Relaxed structures: K3Na2I5

Films of K3Na2I5 were cut with (010) or (100) faces. Each has the bulk's composition, and bare surfaces. Indices refer to the conventional cell of the ordered crystal (Immm). On the cubic axes of the simpler crystal in which Na and K aren't told apart, (010) is of the type {100} and (100) is of the type {110}. The in-plane lattice was held at the bulk's, and all atoms relaxed.

K3Na2I5 (Immm), relaxed in PBEsol:
{"group": "Immm", "cell": {"a": 4.73, "b": 6.837, "c": 24.075}, "sites": [["I", "2d", 0, 0.5, 0], ["I", "4j", 0, 0.5, 0.2095], ["I", "4j", 0, 0.5, 0.3918], ["K", "2a", 0, 0, 0], ["K", "4i", 0, 0, 0.3942], ["Na", "4i", 0, 0, 0.2018]]}

K3Na2I5 (Immm), relaxed in r2SCAN:
{"group": "Immm", "cell": {"a": 4.779, "b": 6.92, "c": 24.356}, "sites": [["I", "2d", 0, 0.5, 0], ["I", "4j", 0, 0.5, 0.2094], ["I", "4j", 0, 0.5, 0.3917], ["K", "2a", 0, 0, 0], ["K", "4i", 0, 0, 0.3943], ["Na", "4i", 0, 0, 0.2021]]}

The (010) surface of K3Na2I5 (Immm), 10.3 Å film, relaxed in HSE06:
30
Lattice="24.4883 0 0 0 4.8064 0 0 0 19.836" pbc="T T F"
I 0 0 6.321
I 9.606 0 6.377
I 14.883 0 6.377
K 2.584 2.403 6.436
K 12.244 2.403 6.4
K 21.905 2.403 6.436
I 5.156 0 6.583
I 19.333 0 6.583
Na 7.362 2.403 6.748
Na 17.126 2.403 6.748
K 0 0 9.918
Na 4.922 0 9.918
K 9.705 0 9.918
K 14.783 0 9.918
Na 19.567 0 9.918
I 2.635 2.403 9.918
I 7.161 2.403 9.918
I 12.244 2.403 9.918
I 17.327 2.403 9.918
I 21.853 2.403 9.918
Na 7.362 2.403 13.088
Na 17.126 2.403 13.088
I 5.156 0 13.253
I 19.333 0 13.253
K 2.584 2.403 13.4
K 12.244 2.403 13.436
K 21.905 2.403 13.4
I 0 0 13.515
I 9.606 0 13.459
I 14.883 0 13.459

The (010) surface of K3Na2I5 (Immm), 10.3 Å film, relaxed in PBEsol:
30
Lattice="24.0752 0 0 0 4.7296 0 0 0 19.836" pbc="T T F"
I 0 0 6.395
I 9.452 0 6.435
I 14.623 0 6.435
K 2.538 2.365 6.49
K 12.038 2.365 6.458
K 21.537 2.365 6.49
I 5.065 0 6.642
I 19.011 0 6.642
Na 7.247 2.365 6.783
Na 16.828 2.365 6.783
K 0 0 9.918
Na 4.83 0 9.918
K 9.537 0 9.918
K 14.538 0 9.918
Na 19.245 0 9.918
I 2.586 2.365 9.918
I 7.036 2.365 9.918
I 12.038 2.365 9.918
I 17.039 2.365 9.918
I 21.489 2.365 9.918
Na 7.247 2.365 13.053
Na 16.828 2.365 13.053
I 5.065 0 13.194
I 19.011 0 13.194
K 2.538 2.365 13.346
K 21.537 2.365 13.346
I 0 0 13.441
I 9.452 0 13.401
I 14.623 0 13.401
K 12.038 2.365 13.378

The (010) surface of K3Na2I5 (Immm), 10.3 Å film, relaxed in r2SCAN:
30
Lattice="24.3561 0 0 0 4.7786 0 0 0 19.836" pbc="T T F"
I 0 0 6.353
I 9.557 0 6.399
I 14.799 0 6.399
K 2.569 2.389 6.446
K 12.178 2.389 6.412
K 21.787 2.389 6.446
I 5.124 0 6.604
I 19.232 0 6.604
Na 7.326 2.389 6.761
Na 17.03 2.389 6.761
K 0 0 9.918
Na 4.89 0 9.918
K 9.654 0 9.918
K 14.702 0 9.918
Na 19.467 0 9.918
I 2.619 2.389 9.918
I 7.126 2.389 9.918
I 12.178 2.389 9.918
I 17.231 2.389 9.918
I 21.737 2.389 9.918
Na 7.326 2.389 13.075
Na 17.03 2.389 13.075
I 5.124 0 13.232
I 19.232 0 13.232
I 9.557 0 13.437
I 14.799 0 13.437
K 2.569 2.389 13.39
K 12.178 2.389 13.424
K 21.787 2.389 13.39
I 0 0 13.483

The (100) surface of K3Na2I5 (Immm), 9.5 Å film, relaxed in HSE06:
40
Lattice="24.4883 0 0 0 6.9691 0 0 0 20.0937" pbc="T T F"
I 12.244 0 6.203
I 2.66 0 6.437
I 21.828 0 6.437
K 12.244 3.485 6.42
I 7.192 0 6.457
I 17.296 0 6.457
K 2.633 3.485 6.505
K 21.855 3.485 6.505
Na 7.328 3.485 6.994
Na 17.161 3.485 6.994
K 0 0 8.642
Na 4.962 0 8.623
Na 19.527 0 8.623
K 9.8 0 8.673
K 14.689 0 8.673
I 0 3.485 8.758
I 9.725 3.485 8.864
I 14.763 3.485 8.864
I 5.04 3.485 8.955
I 19.448 3.485 8.955
I 7.204 0 11.139
I 17.284 0 11.139
I 2.519 0 11.23
I 21.969 0 11.23
I 12.244 0 11.335
K 2.444 3.485 11.42
K 22.044 3.485 11.42
Na 7.282 3.485 11.471
K 12.244 3.485 11.452
Na 17.206 3.485 11.471
Na 4.917 0 13.1
Na 19.572 0 13.1
K 9.611 0 13.588
K 14.877 0 13.588
I 5.052 3.485 13.636
I 19.436 3.485 13.636
K 0 0 13.674
I 9.584 3.485 13.657
I 14.905 3.485 13.657
I 0 3.485 13.891

The (100) surface of K3Na2I5 (Immm), 9.5 Å film, relaxed in PBEsol:
40
Lattice="24.0752 0 0 0 6.8369 0 0 0 20.0937" pbc="T T F"
I 12.038 0 6.268
I 2.615 0 6.482
I 7.064 0 6.514
I 17.011 0 6.514
I 21.46 0 6.482
K 12.038 3.418 6.503
K 2.586 3.418 6.553
K 21.489 3.418 6.553
Na 7.198 3.418 7.002
Na 16.878 3.418 7.002
K 0 0 8.659
Na 4.854 0 8.693
K 9.635 0 8.704
K 14.44 0 8.704
Na 19.221 0 8.693
I 0 3.418 8.79
I 9.556 3.418 8.916
I 14.519 3.418 8.916
I 4.942 3.418 8.988
I 19.133 3.418 8.988
I 7.095 0 11.106
I 16.98 0 11.106
I 2.481 0 11.178
I 21.594 0 11.178
I 12.038 0 11.303
K 2.402 3.418 11.389
Na 7.184 3.418 11.4
K 12.038 3.418 11.435
Na 16.892 3.418 11.4
K 21.673 3.418 11.389
Na 4.84 0 13.092
Na 19.235 0 13.092
K 9.451 0 13.541
K 14.624 0 13.541
K 0 0 13.591
I 4.974 3.418 13.58
I 9.423 3.418 13.611
I 14.653 3.418 13.611
I 19.101 3.418 13.58
I 0 3.418 13.826

The (100) surface of K3Na2I5 (Immm), 9.5 Å film, relaxed in r2SCAN:
40
Lattice="24.3561 0 0 0 6.9203 0 0 0 20.0937" pbc="T T F"
I 12.178 0 6.239
K 12.178 3.46 6.439
I 2.638 0 6.458
I 7.152 0 6.479
I 17.204 0 6.479
I 21.718 0 6.458
K 2.614 3.46 6.495
K 21.742 3.46 6.495
Na 7.284 3.46 6.978
Na 17.072 3.46 6.978
K 0 0 8.671
Na 4.92 0 8.67
K 9.746 0 8.706
K 14.61 0 8.706
Na 19.436 0 8.67
I 0 3.46 8.77
I 9.664 3.46 8.888
I 14.692 3.46 8.888
I 5.005 3.46 8.961
I 19.351 3.46 8.961
I 7.173 0 11.133
I 17.183 0 11.133
I 2.514 0 11.206
I 21.842 0 11.206
I 12.178 0 11.323
K 2.432 3.46 11.388
Na 7.258 3.46 11.424
K 12.178 3.46 11.423
Na 17.098 3.46 11.424
K 21.924 3.46 11.388
Na 4.894 0 13.115
Na 19.462 0 13.115
K 9.564 0 13.599
K 14.792 0 13.599
I 5.026 3.46 13.614
I 9.54 3.46 13.635
I 14.816 3.46 13.635
I 19.33 3.46 13.614
K 0 0 13.655
I 0 3.46 13.855
